Relaxed structures from a DFT study of these cases:
- a Ge dangling bond (backed by two Si and one Ge) with added H near the interface of SiO2 on relaxed Si0.75Ge0.25(001)
- a Ge dangling bond (backed by two Si and one Ge) near the interface of SiO2 on relaxed Si0.75Ge0.25(001)

They can include metastable forms and reference structures, such as a clean host or a free molecule. Learned potentials proposed many of the starting structures, and made any amorphous part.

A periodic cell (Ge24H5O72Si112, charge +1), relaxed in r2SCAN:
213
Lattice="10.9898 0 0 0 10.9898 0 0.0872 0.6446 30.3031" pbc="T T T"
H 2.735 8.365 0.033
O 10.643 5.267 0.146
O 10.906 0.393 0.298
O 5.274 9.15 0.433
O 3.505 10.982 0.368
Ge 6.603 1.225 0.528
Ge 1.724 7.338 0.525
Si 4.68 4.718 0.688
Si 6.557 6.281 0.7
Si 0.944 1.561 0.815
Si 9.856 10.21 0.764
Si 9.499 4.385 0.884
Si 5.766 8.246 1.712
Si 2.731 0.431 1.777
Si 5.587 2.924 1.92
Si 2.867 5.717 1.871
Si 0.105 8.516 1.902
Si 8.196 0.222 2.035
Si 10.812 2.984 2.184
Si 8.192 5.686 2.244
Si 1.439 4.354 3.248
Si 4.204 7.116 3.219
Si 1.531 9.853 3.207
Si 4.144 1.627 3.251
Si 9.677 7.173 3.298
Si 6.937 9.683 3.263
Si 6.915 4.178 3.448
Si 9.517 1.564 3.472
Ge 5.497 0.131 4.591
Ge 0.06 0.152 4.65
Si 2.795 2.987 4.638
Ge 0.043 5.717 4.641
Si 2.86 8.495 4.606
Ge 5.497 5.666 4.669
Si 8.332 8.47 4.712
Si 8.252 2.92 4.862
Ge 1.448 1.589 6.045
Ge 1.437 7.153 6.011
Ge 6.856 1.505 6.126
Si 4.123 4.306 6.082
Si 9.654 4.345 6.086
Ge 6.939 7.061 6.066
Si 4.157 9.801 6.066
Si 9.673 9.81 6.103
Si 2.801 0.174 7.444
Si 10.99 2.919 7.405
Si 2.809 5.761 7.386
Si 5.537 8.451 7.433
Si 8.304 0.166 7.474
Si 5.497 2.949 7.468
Si 8.3 5.686 7.472
Si 0.042 8.457 7.467
Si 1.205 4.532 8.573
Si 4.194 1.518 8.807
Si 9.65 1.573 8.819
Si 6.936 4.281 8.804
Si 4.161 7.089 8.8
Si 9.623 7.104 8.813
Si 1.448 9.792 8.818
Si 6.935 9.779 8.805
H 2.223 3.746 9.516
Si 8.312 2.94 10.185
Ge 5.531 5.668 10.16
Ge 10.957 5.703 10.214
Si 2.824 8.441 10.192
Si 8.275 8.454 10.184
Ge 5.574 11.145 10.212
Ge 0.045 11.16 10.192
Si 3.035 2.73 10.429
Ge 6.973 1.584 11.629
Si 9.641 4.262 11.61
Ge 1.461 7.032 11.589
Ge 6.918 7.067 11.594
Si 4.182 9.777 11.594
Si 9.639 9.778 11.568
Ge 1.418 1.551 11.679
Si 4.23 4.32 11.654
Si 8.29 5.655 12.95
Si 10.986 8.389 12.9
Si 0.048 2.982 13.035
Si 5.604 2.997 13.013
Si 2.791 5.606 13.008
Si 5.515 8.418 12.992
Si 2.878 11.153 12.986
Si 8.348 11.151 12.987
Si 1.387 9.764 14.165
Si 4.27 1.592 14.32
Si 4.096 7.044 14.327
Si 9.667 6.979 14.296
Si 6.981 9.74 14.302
Si 9.668 1.593 14.352
Si 6.912 4.413 14.398
Si 1.453 4.27 14.459
Si 2.659 8.41 15.586
Ge 0.09 11.136 15.648
Si 8.312 3.022 15.662
Si 8.349 8.372 15.658
Ge 5.692 11.166 15.678
Si 2.841 2.822 15.763
Ge 0.068 5.723 15.832
Ge 5.479 5.811 15.81
Ge 3.762 10.14 16.724
Si 2.023 0.815 16.858
Si 10.125 9.339 16.863
Si 7.12 1.581 17.022
Si 0.889 7.702 16.985
Si 4.211 4.236 17.097
Ge 9.768 4.135 17.215
Si 6.9 7.253 17.159
H 10.782 3.072 17.654
O 8.371 0.959 17.91
O 7.54 6.113 18.118
O 3.268 5.079 18.186
O 6.327 8.4 18.192
H 3.951 9.737 18.174
Si 5.474 2.623 18.294
O 9.731 9.761 18.41
O 1.848 0.672 18.516
O 1.118 7.604 18.63
O 4.343 1.5 18.699
Si 8.738 5.424 18.954
Si 8.842 10.938 19.082
O 0.862 5.12 19.314
Si 2.897 1.513 19.431
O 2.231 2.964 19.371
Si 2.355 4.54 19.42
O 9.758 6.599 19.446
O 6.105 3.14 19.69
Si 0.369 6.619 19.677
Si 6.46 9.07 19.668
O 7.474 10.32 19.685
O 9.722 0.72 20.212
O 5.004 9.593 20.179
O 8.079 4.745 20.273
Si 6.623 4.219 20.76
O 5.533 5.409 20.833
O 6.995 7.999 20.773
O 2.967 4.918 20.853
O 3.79 7.386 20.871
O 3.128 1.08 20.953
O 0.764 6.934 21.201
Si 4.109 5.897 21.408
Si 4.187 8.865 21.387
Si 10.254 11.306 21.696
O 2.863 9.659 21.834
O 9.93 9.732 21.84
O 0.849 0.484 21.967
Si 2.433 11.201 22.122
O 6.765 3.463 22.166
Si 6.732 8.035 22.381
O 5.257 8.689 22.615
O 9.437 1.14 22.815
Si 0.435 6.654 22.757
O 6.849 6.537 22.948
O 4.044 5.859 23.015
O 10.929 5.157 23.124
O 10.112 7.499 23.125
Si 9.436 8.94 23.15
O 7.826 8.923 23.154
O 2.988 0.595 23.585
O 1.75 7.001 23.642
Si 6.346 3.1 23.681
O 4.989 2.244 23.752
Si 9.06 1.843 24.221
Si 3.101 6.334 24.246
O 7.494 2.167 24.294
O 9.916 3.181 24.363
Si 10.039 4.77 24.428
Si 7.042 5.877 24.414
O 6.199 4.495 24.499
O 8.599 5.494 24.547
O 9.926 9.596 24.505
Si 3.931 1.395 24.628
O 2.781 5.036 25.136
O 3.897 7.409 25.153
O 3.006 2.442 25.433
O 9.371 0.925 25.506
O 6.499 6.952 25.51
O 4.656 11.431 25.731
O 10.837 5.182 25.768
Si 10.078 10.507 25.79
O 0.676 10.689 26.02
Si 3.147 3.864 26.168
Si 5.129 7.524 26.204
O 5.225 9.063 26.7
O 4.599 4.047 26.855
Si 4.495 10.473 27.039
O 9.413 9.802 27.092
Si 10.569 5.133 27.35
O 2.914 10.265 27.314
O 2.149 3.902 27.413
Si 1.437 10.869 27.431
O 4.86 6.596 27.504
O 9.074 5.663 27.697
O 1.366 1.431 27.818
O 10.703 3.615 27.949
Si 5.132 5.07 27.982
O 0.658 6.152 28.026
O 6.701 4.708 28.119
Si 1.171 2.959 28.255
O 5.076 11.108 28.435
Si 10.049 9.53 28.549
O 0.618 10.01 28.537
Si 7.944 5.444 28.824
O 10.075 7.987 28.988
O 4.425 4.91 29.435
Si 0.306 6.979 29.374
O 7.371 6.826 29.498
H 7.414 2.409 29.611
O 9.228 10.342 29.681
O 1.537 3.059 29.822
O 8.563 4.501 30.01
Si 5.066 11.244 30.068

A periodic cell (Ge24H5O72Si112, net moment 1 μB), relaxed in r2SCAN:
213
Lattice="10.9898 0 0 0 10.9898 0 0.0872 0.6446 30.3031" pbc="T T T"
H 2.719 8.355 0.025
O 10.62 5.262 0.14
O 10.896 0.397 0.288
O 5.259 9.145 0.434
O 3.491 10.983 0.361
Ge 6.592 1.223 0.534
Ge 1.711 7.334 0.536
Si 4.665 4.717 0.687
Si 6.545 6.278 0.702
Si 0.934 1.564 0.818
Si 9.849 10.214 0.765
Si 9.482 4.38 0.892
Si 5.753 8.243 1.717
Si 2.718 0.433 1.776
Si 5.564 2.921 1.916
Si 2.856 5.713 1.879
Si 0.092 8.52 1.907
Si 8.189 0.219 2.039
Si 10.801 2.984 2.189
Si 8.176 5.681 2.248
Si 4.192 7.117 3.223
Si 1.52 9.863 3.204
Si 4.13 1.624 3.257
Si 1.426 4.353 3.258
Si 9.665 7.169 3.301
Si 6.927 9.68 3.266
Si 6.884 4.174 3.442
Si 9.505 1.564 3.476
Ge 5.489 0.13 4.598
Si 2.783 2.983 4.649
Si 2.846 8.503 4.596
Ge 0.052 0.157 4.658
Ge 0.031 5.721 4.651
Ge 5.479 5.662 4.677
Si 8.322 8.467 4.717
Si 8.224 2.922 4.848
Ge 1.439 7.162 6.009
Ge 6.852 1.503 6.134
Ge 1.431 1.594 6.064
Si 4.105 4.307 6.096
Si 9.626 4.334 6.07
Ge 6.927 7.055 6.069
Si 4.146 9.796 6.066
Si 9.668 9.807 6.107
Si 2.799 0.173 7.447
Si 10.961 2.947 7.39
Si 2.776 5.762 7.385
Si 5.526 8.446 7.434
Si 8.306 0.163 7.483
Si 5.482 2.941 7.473
Si 8.293 5.679 7.471
Si 0.038 8.455 7.473
Si 1.178 4.542 8.557
Si 4.213 1.483 8.813
Si 9.663 1.575 8.817
Si 6.927 4.274 8.804
Si 4.15 7.076 8.791
Si 9.622 7.094 8.816
Si 1.444 9.796 8.826
Si 6.944 9.759 8.806
H 2.125 3.66 9.476
Si 8.313 2.932 10.18
Ge 5.519 5.659 10.158
Ge 10.95 5.697 10.194
Si 2.821 8.431 10.189
Si 8.28 8.445 10.178
Ge 5.586 11.123 10.202
Ge 0.066 11.184 10.216
Ge 3.065 2.651 10.494
Ge 6.969 1.577 11.623
Si 9.655 4.25 11.598
Ge 1.454 7.015 11.58
Ge 6.918 7.056 11.585
Si 4.177 9.775 11.587
Si 9.645 9.774 11.558
Si 1.418 1.502 11.712
Si 4.248 4.313 11.673
Si 8.294 5.638 12.938
Si 10.989 8.378 12.892
Si 0.068 2.945 13.003
Si 5.615 2.998 13.018
Si 2.796 5.6 12.999
Si 5.512 8.41 12.982
Si 2.854 11.145 12.976
Si 8.351 11.142 12.976
Si 1.397 9.735 14.169
Si 4.267 1.584 14.304
Si 9.68 1.577 14.34
Si 4.102 7.031 14.322
Si 9.667 6.965 14.283
Si 6.983 9.729 14.291
Si 1.456 4.251 14.437
Si 6.933 4.396 14.403
Si 2.668 8.386 15.593
Si 8.353 8.36 15.649
Ge 0.096 11.116 15.641
Si 8.334 3.008 15.659
Ge 5.691 11.158 15.664
Si 2.842 2.811 15.754
Ge 0.074 5.707 15.815
Ge 5.491 5.795 15.802
Ge 3.765 10.128 16.717
Si 2.027 0.802 16.849
Si 10.133 9.32 16.855
Si 7.125 1.569 17.007
Si 0.896 7.681 16.979
Si 4.214 4.224 17.084
Si 6.907 7.239 17.149
Ge 9.784 4.12 17.21
H 10.8 3.07 17.675
O 8.368 0.942 17.91
O 7.548 6.106 18.121
O 3.278 5.064 18.19
O 6.332 8.385 18.192
H 3.955 9.734 18.17
Si 5.48 2.614 18.276
O 9.736 9.742 18.408
O 1.855 0.661 18.515
O 1.123 7.585 18.63
O 4.356 1.488 18.697
Si 8.747 5.407 18.944
Si 8.847 10.921 19.072
O 0.87 5.101 19.325
Si 2.909 1.498 19.422
O 2.243 2.95 19.384
Si 2.365 4.525 19.418
O 9.762 6.579 19.456
O 6.101 3.135 19.681
Si 0.374 6.602 19.674
Si 6.468 9.056 19.662
O 7.486 10.303 19.693
O 9.728 0.705 20.206
O 5.014 9.584 20.181
O 8.084 4.73 20.268
Si 6.626 4.209 20.747
O 5.54 5.404 20.834
O 6.998 7.985 20.773
O 3.142 1.063 20.948
O 2.974 4.908 20.855
O 3.795 7.378 20.871
O 0.768 6.922 21.201
Si 4.115 5.888 21.404
Si 4.194 8.856 21.384
Si 10.263 11.298 21.687
O 2.87 9.647 21.838
O 9.94 9.724 21.843
O 0.857 0.475 21.961
Si 2.441 11.192 22.115
O 6.762 3.454 22.157
Si 6.737 8.027 22.378
O 5.262 8.68 22.616
O 9.45 1.138 22.807
Si 0.437 6.645 22.753
O 6.854 6.53 22.948
O 4.047 5.854 23.013
O 10.932 5.149 23.129
O 10.113 7.489 23.122
Si 9.44 8.931 23.149
O 7.831 8.916 23.151
O 2.991 0.588 23.582
O 1.75 6.996 23.64
Si 6.347 3.093 23.671
O 4.992 2.236 23.751
Si 9.064 1.836 24.213
Si 3.103 6.329 24.242
O 7.497 2.158 24.28
O 9.917 3.176 24.367
Si 10.04 4.765 24.433
Si 7.043 5.869 24.414
O 6.202 4.485 24.494
O 8.599 5.488 24.549
O 9.929 9.582 24.507
Si 3.931 1.39 24.626
O 2.779 5.033 25.132
O 3.896 7.407 25.148
O 3.005 2.44 25.425
O 9.368 0.915 25.495
O 6.496 6.945 25.507
O 4.654 11.429 25.732
O 10.834 5.18 25.773
Si 10.077 10.499 25.788
O 0.675 10.688 26.016
Si 3.143 3.861 26.166
Si 5.127 7.521 26.201
O 5.224 9.061 26.694
O 4.594 4.046 26.851
Si 4.492 10.47 27.042
O 9.411 9.801 27.091
O 2.91 10.257 27.305
O 2.142 3.897 27.407
Si 10.561 5.128 27.356
Si 1.434 10.866 27.43
O 4.854 6.594 27.498
O 9.064 5.653 27.697
O 1.369 1.429 27.811
O 10.697 3.606 27.943
Si 5.124 5.068 27.983
O 0.65 6.145 28.031
O 6.693 4.706 28.116
Si 1.167 2.955 28.256
O 5.069 11.102 28.437
O 0.615 10.008 28.532
Si 10.045 9.528 28.55
Si 7.935 5.439 28.829
O 10.07 7.984 28.977
O 4.408 4.912 29.428
Si 0.298 6.976 29.382
O 7.361 6.823 29.494
H 7.394 2.398 29.607
O 9.224 10.344 29.675
O 1.53 3.059 29.819
O 8.551 4.493 30.01
Si 5.055 11.242 30.075

A periodic cell (Ge24H5O72Si112, charge +1), relaxed in HSE06:
213
Lattice="10.9898 0 0 0 10.9898 0 0.0872 0.6446 30.3031" pbc="T T T"
H 2.725 8.35 0.05
O 10.608 5.288 0.173
O 10.902 0.369 0.333
O 5.279 9.131 0.442
O 3.513 10.958 0.395
Ge 6.601 1.209 0.537
Ge 1.71 7.324 0.54
Si 4.675 4.717 0.712
Si 6.555 6.266 0.734
Si 0.943 1.542 0.816
Si 9.854 10.191 0.794
Si 9.487 4.38 0.907
Si 5.762 8.236 1.726
Si 2.727 0.419 1.788
Si 5.582 2.91 1.927
Si 2.86 5.71 1.889
Si 0.101 8.5 1.926
Si 8.192 0.212 2.051
Si 10.818 2.976 2.183
Si 8.186 5.671 2.275
Si 4.197 7.112 3.228
Si 1.529 9.845 3.217
Si 4.138 1.62 3.259
Si 1.437 4.341 3.259
Si 9.671 7.162 3.318
Si 6.934 9.671 3.273
Si 9.516 1.561 3.474
Si 6.904 4.16 3.461
Ge 5.492 0.121 4.594
Si 2.793 2.979 4.646
Si 2.857 8.489 4.614
Ge 0.055 0.145 4.653
Ge 0.039 5.703 4.651
Ge 5.489 5.657 4.673
Si 8.327 8.461 4.724
Si 8.251 2.91 4.869
Ge 1.445 1.579 6.049
Ge 1.434 7.145 6.015
Ge 6.854 1.493 6.128
Si 4.118 4.298 6.087
Si 9.651 4.333 6.094
Ge 6.933 7.049 6.07
Si 4.154 9.792 6.072
Si 9.67 9.803 6.107
Si 2.799 0.164 7.445
Si 10.987 2.908 7.41
Si 2.807 5.752 7.389
Si 5.532 8.442 7.434
Si 5.496 2.942 7.465
Si 8.297 5.675 7.474
Si 0.038 8.45 7.467
Si 8.301 11.146 7.477
Si 1.204 4.523 8.577
Si 4.19 1.513 8.8
Si 9.646 1.565 8.818
Si 6.933 4.271 8.801
Si 4.157 7.082 8.798
Si 9.617 7.098 8.81
Si 1.446 9.783 8.815
Si 6.931 9.769 8.802
H 2.23 3.774 9.537
Si 8.309 2.932 10.179
Ge 5.528 5.66 10.153
Ge 10.949 5.7 10.211
Si 2.821 8.435 10.186
Si 8.27 8.446 10.181
Ge 5.57 11.139 10.204
Ge 0.043 11.152 10.187
Si 3.03 2.725 10.422
Ge 6.97 1.577 11.621
Si 4.23 4.312 11.648
Si 9.636 4.255 11.602
Ge 1.46 7.026 11.584
Ge 6.913 7.059 11.59
Si 4.178 9.771 11.586
Si 9.636 9.769 11.559
Ge 1.413 1.542 11.676
Si 8.287 5.646 12.94
Si 10.983 8.383 12.89
Si 0.043 2.978 13.024
Si 5.603 2.99 13.003
Si 2.791 5.597 12.997
Si 5.507 8.414 12.984
Si 2.878 11.145 12.979
Si 8.348 11.142 12.973
Si 1.386 9.756 14.153
Si 4.268 1.586 14.307
Si 9.664 1.586 14.335
Si 4.09 7.039 14.316
Si 9.664 6.974 14.281
Si 6.98 9.733 14.284
Si 1.45 4.266 14.442
Si 6.911 4.402 14.385
Si 8.312 3.011 15.647
Si 2.651 8.402 15.575
Si 8.348 8.367 15.638
Ge 0.091 11.133 15.625
Si 2.838 2.818 15.741
Ge 5.694 11.164 15.659
Ge 0.063 5.718 15.812
Ge 5.48 5.802 15.792
Ge 3.761 10.138 16.7
Si 2.026 0.816 16.832
Si 10.123 9.338 16.839
Si 7.119 1.577 17.012
Si 0.877 7.695 16.971
Si 4.207 4.227 17.076
Si 6.907 7.239 17.138
Ge 9.777 4.118 17.193
H 10.796 3.056 17.624
O 8.356 0.959 17.917
O 7.564 6.097 18.077
O 3.273 5.069 18.168
O 6.333 8.374 18.178
H 3.953 9.736 18.152
Si 5.465 2.616 18.269
O 9.729 9.767 18.381
O 1.847 0.68 18.488
O 1.094 7.588 18.615
O 4.338 1.487 18.655
Si 8.739 5.398 18.933
Si 8.839 10.928 19.073
O 0.872 5.106 19.296
Si 2.903 1.507 19.404
O 2.25 2.961 19.359
Si 2.366 4.535 19.404
O 9.755 6.561 19.446
O 6.067 3.135 19.673
Si 0.364 6.596 19.668
Si 6.463 9.046 19.651
O 7.481 10.291 19.669
O 9.718 0.698 20.209
O 8.059 4.712 20.234
O 5.007 9.57 20.152
Si 6.611 4.195 20.744
O 2.973 4.921 20.835
O 5.532 5.39 20.85
O 6.989 7.98 20.76
O 3.148 1.071 20.922
O 3.8 7.379 20.883
O 0.754 6.909 21.192
Si 4.11 5.887 21.413
Si 4.198 8.862 21.375
Si 10.277 11.316 21.69
O 2.882 9.666 21.823
O 0.874 0.496 21.931
O 9.964 9.748 21.875
O 6.77 3.431 22.142
Si 2.453 11.208 22.1
Si 6.735 8.034 22.366
O 5.269 8.702 22.599
O 9.485 1.168 22.808
Si 0.436 6.653 22.753
O 4.027 5.843 23.017
O 6.84 6.544 22.951
O 10.926 5.165 23.141
O 10.125 7.509 23.121
O 7.833 8.924 23.119
Si 9.438 8.941 23.158
O 2.998 0.609 23.565
O 1.751 7 23.634
O 5.019 2.215 23.748
Si 6.367 3.078 23.661
Si 9.087 1.85 24.216
Si 3.093 6.328 24.247
O 7.518 2.151 24.272
O 9.916 3.199 24.379
Si 10.033 4.786 24.442
Si 7.037 5.872 24.407
O 6.219 4.475 24.473
O 8.596 5.511 24.544
O 9.868 9.566 24.545
Si 3.943 1.391 24.619
O 2.768 5.04 25.146
O 3.892 7.398 25.155
O 3.035 2.456 25.414
O 9.402 0.932 25.496
O 6.482 6.931 25.509
O 4.639 11.422 25.736
O 10.813 5.195 25.79
Si 10.064 10.499 25.804
O 0.667 10.636 26.019
Si 3.145 3.867 26.17
Si 5.123 7.518 26.204
O 5.219 9.059 26.69
O 4.585 4.071 26.873
Si 4.486 10.462 27.042
O 9.392 9.839 27.122
O 2.907 10.249 27.317
O 2.136 3.873 27.403
Si 10.553 5.117 27.369
Si 1.427 10.843 27.425
O 4.863 6.607 27.516
O 9.061 5.639 27.73
O 1.345 1.411 27.783
O 10.692 3.592 27.943
Si 5.121 5.084 28.004
O 0.645 6.119 28.058
Si 1.157 2.93 28.24
O 6.684 4.705 28.154
O 5.062 11.086 28.444
O 0.613 10.006 28.545
Si 10.044 9.533 28.562
Si 7.932 5.429 28.857
O 10.075 7.984 28.966
Si 0.287 6.972 29.386
O 4.413 4.937 29.456
O 7.369 6.81 29.535
H 7.415 2.394 29.62
O 9.231 10.319 29.713
O 1.523 3.014 29.806
O 8.551 4.487 30.04
Si 5.063 11.222 30.077

A periodic cell (Ge24H5O72Si112, charge +1), relaxed in HSE06:
213
Lattice="10.9898 0 0 0 10.9898 0 0.0872 0.6446 30.3031" pbc="T T T"
H 2.74 8.351 0.045
O 10.636 5.276 0.163
O 10.917 0.364 0.335
O 5.293 9.135 0.44
O 3.528 10.964 0.388
Ge 6.616 1.21 0.537
Ge 1.727 7.324 0.535
Si 4.695 4.719 0.714
Si 6.573 6.271 0.733
Si 0.953 1.544 0.811
Si 9.867 10.188 0.798
Si 9.506 4.381 0.898
Si 5.78 8.241 1.722
Si 2.743 0.431 1.778
Si 5.602 2.913 1.931
Si 2.876 5.712 1.886
Si 0.12 8.498 1.927
Si 8.206 0.214 2.053
Si 10.827 2.973 2.182
Si 8.212 5.675 2.267
Si 4.213 7.118 3.22
Si 1.544 9.86 3.206
Si 4.153 1.623 3.258
Si 1.45 4.34 3.252
Si 9.695 7.159 3.324
Si 6.95 9.672 3.274
Si 9.528 1.56 3.48
Si 6.94 4.158 3.457
Ge 5.511 0.128 4.592
Si 2.791 2.971 4.643
Si 2.883 8.514 4.594
Ge 0.066 0.142 4.657
Ge 0.06 5.691 4.659
Ge 5.525 5.668 4.655
Si 8.347 8.46 4.723
Si 8.28 2.914 4.883
Ge 1.45 7.175 5.986
Ge 6.874 1.491 6.132
Ge 1.45 1.572 6.061
Si 4.173 4.262 6.056
Si 9.678 4.332 6.123
Ge 6.959 7.05 6.074
Si 4.171 9.805 6.071
Si 9.688 9.79 6.117
Si 3.024 5.906 7.239
Si 2.814 0.168 7.449
Si 10.99 2.888 7.434
Si 5.573 8.473 7.424
Si 5.51 2.921 7.481
Si 8.307 5.667 7.484
Si 0.058 8.438 7.485
Si 8.31 11.135 7.48
H 1.943 5.205 8.187
Si 9.639 1.545 8.829
Si 4.146 1.551 8.821
Si 6.936 4.269 8.81
Si 4.228 7.134 8.822
Si 9.65 7.059 8.82
Si 1.451 9.793 8.821
Si 6.942 9.784 8.819
Si 1.211 4.062 9.039
Si 2.84 2.899 10.237
Si 8.303 2.924 10.19
Ge 5.531 5.652 10.173
Si 2.812 8.434 10.19
Si 8.286 8.43 10.179
Ge 0.047 11.154 10.207
Ge 5.542 11.158 10.198
Ge 10.936 5.65 10.27
Ge 6.945 1.579 11.624
Si 4.151 4.304 11.593
Ge 1.448 7.021 11.595
Ge 6.912 7.063 11.596
Si 4.168 9.776 11.588
Si 9.627 9.77 11.561
Ge 1.437 1.573 11.653
Si 9.593 4.245 11.654
Si 10.969 8.386 12.892
Si 5.547 3.002 12.964
Si 11.024 2.961 13.028
Si 2.784 5.602 13
Si 8.252 5.646 12.97
Si 5.498 8.418 12.983
Si 8.33 11.144 12.971
Si 2.86 11.156 12.969
Si 1.372 9.766 14.148
Si 4.25 1.591 14.3
Si 9.648 1.582 14.338
Si 4.078 7.044 14.318
Si 9.651 6.975 14.286
Si 6.969 9.736 14.286
Si 1.435 4.266 14.439
Si 6.858 4.395 14.379
Si 8.283 3.01 15.635
Si 2.636 8.41 15.57
Si 8.336 8.37 15.641
Ge 0.075 11.132 15.629
Si 2.824 2.821 15.74
Ge 5.68 11.171 15.653
Ge 0.052 5.717 15.811
Ge 5.457 5.805 15.801
Ge 3.748 10.143 16.696
Si 2.012 0.819 16.832
Si 10.112 9.337 16.844
Si 7.106 1.577 17.013
Si 0.866 7.694 16.97
Si 4.189 4.228 17.081
Si 6.892 7.242 17.138
Ge 9.752 4.121 17.18
H 10.765 3.052 17.611
O 8.343 0.961 17.92
O 7.547 6.102 18.082
H 3.944 9.741 18.147
O 3.255 5.061 18.179
O 6.319 8.38 18.177
Si 5.452 2.617 18.269
O 9.718 9.768 18.386
O 1.834 0.68 18.489
O 1.087 7.582 18.613
O 4.323 1.49 18.653
Si 8.726 5.399 18.929
Si 8.828 10.93 19.075
O 0.855 5.101 19.307
Si 2.89 1.503 19.406
O 2.232 2.955 19.379
Si 2.349 4.529 19.416
O 9.743 6.561 19.443
O 6.057 3.129 19.675
Si 0.352 6.595 19.667
Si 6.452 9.047 19.651
O 7.47 10.292 19.673
O 9.707 0.697 20.215
O 8.051 4.709 20.231
O 4.996 9.57 20.156
Si 6.604 4.191 20.742
O 2.959 4.92 20.845
O 6.979 7.978 20.757
O 3.145 1.058 20.921
O 5.523 5.383 20.851
O 3.794 7.376 20.882
O 0.742 6.915 21.191
Si 4.102 5.884 21.413
Si 4.19 8.858 21.378
Si 10.272 11.314 21.693
O 2.874 9.658 21.831
O 0.869 0.495 21.932
O 9.961 9.746 21.881
O 6.772 3.427 22.14
Si 2.447 11.202 22.101
Si 6.729 8.03 22.363
O 5.263 8.695 22.6
O 9.483 1.166 22.814
Si 0.429 6.652 22.751
O 6.839 6.54 22.946
O 4.027 5.845 23.018
O 10.916 5.162 23.131
O 10.121 7.508 23.13
O 7.827 8.921 23.116
Si 9.431 8.939 23.162
O 2.993 0.607 23.565
O 1.745 6.992 23.633
O 5.021 2.207 23.741
Si 6.367 3.075 23.658
Si 9.087 1.849 24.221
Si 3.09 6.326 24.247
O 7.519 2.154 24.277
O 9.92 3.196 24.386
Si 10.03 4.784 24.437
Si 7.032 5.867 24.403
O 6.212 4.472 24.469
O 8.59 5.503 24.544
Si 3.946 1.387 24.615
O 9.852 9.562 24.552
O 2.773 5.037 25.145
O 3.884 7.398 25.157
O 3.044 2.452 25.416
O 9.402 0.931 25.502
O 6.477 6.928 25.504
O 4.645 11.418 25.729
O 10.816 5.205 25.778
Si 10.06 10.496 25.807
O 0.665 10.628 26.017
Si 3.154 3.864 26.169
Si 5.12 7.516 26.201
O 5.218 9.056 26.69
O 4.592 4.068 26.876
Si 4.49 10.463 27.037
O 9.394 9.837 27.13
O 2.91 10.258 27.316
O 2.143 3.872 27.401
Si 10.56 5.127 27.358
Si 1.428 10.844 27.42
O 4.864 6.606 27.515
O 9.07 5.651 27.724
O 1.335 1.412 27.775
O 10.695 3.603 27.933
Si 5.13 5.085 28.003
O 0.656 6.128 28.044
O 6.695 4.711 28.149
Si 1.157 2.933 28.231
O 5.072 11.086 28.439
O 0.619 10.005 28.545
Si 10.051 9.531 28.567
Si 7.944 5.436 28.85
O 10.086 7.983 28.975
Si 0.304 6.971 29.379
O 4.431 4.935 29.459
O 7.38 6.815 29.532
H 7.43 2.403 29.624
O 9.24 10.317 29.72
O 1.522 3.017 29.798
O 8.565 4.494 30.033
Si 5.078 11.225 30.071
